Crystal record: SrMn2Si2 (P4mm)

This crystal was modelled from CaSc2Si2 (P4mm; itself a randomly generated crystal) by replacing Ca by Sr, then replacing Sc by Mn.

VASP relaxed the cell in PBE, with PBE PAW potentials (Si, Mn_pv, Sr_sv), a 500 eV cutoff, Gaussian smearing of 0.1 eV. A copy was also relaxed with the machine-learned potential PET-OMat-S.

Computing times, on virtual CPUs of a shared server
Method | k-points | One run
PBE (VASP) | 8×8×5 | 3.8 min on 2 CPUs
PET-OMat-S | n/a | under 1 s on 1 CPU
One run is the wall time to compute the 5-atom cell from scratch, at fixed geometry with those k-points, plus any analysis of its bands, orbitals and charges, which differs between methods.

A machine-learned potential finds that this structure, once disturbed, distorts and gains at least 262 meV per atom. The density of states is a broadened average over interpolated bands, and can be 20% or more from the value at the Fermi level itself. The formation energy's elemental references include antiferromagnetic fcc Mn. Bulk SrMn2Si2 was computed with parallel spins. At its relaxed geometry under PBE, one antiparallel start ends about 135 meV per magnetic atom higher, and no other order was tried.

The crystal is tetragonal (P4mm). Its primitive cell in JSON:
{"lattice_angstrom": [[4.0346, 0.0, 0.0], [0.0, 4.0346, 0.0], [0.0, 0.0, 7.027]], "species": ["Si", "Si", "Sr", "Mn", "Mn"], "fractional": [[0.0, 0.0, 0.2413], [0.5, 0.5, 0.8979], [0.5, 0.5, 0.4524], [0.0, 0.5, 0.0621], [0.5, 0.0, 0.0621]]}

Formation energy (eV/atom): PBE gives −0.060, PET-OMat-S gives −0.074
Spin moment per atom (μB): PBE gives 0.88
Volume per atom (Å³): PBE gives 22.88, PET-OMat-S gives 22.76
Density of states at E_F (states/eV per atom): PBE gives 0.57

It has no band gap in PBE, and the states at the Fermi level are mainly Mn d.

At 0 K, PET-OMat-S finds it unstable against strain.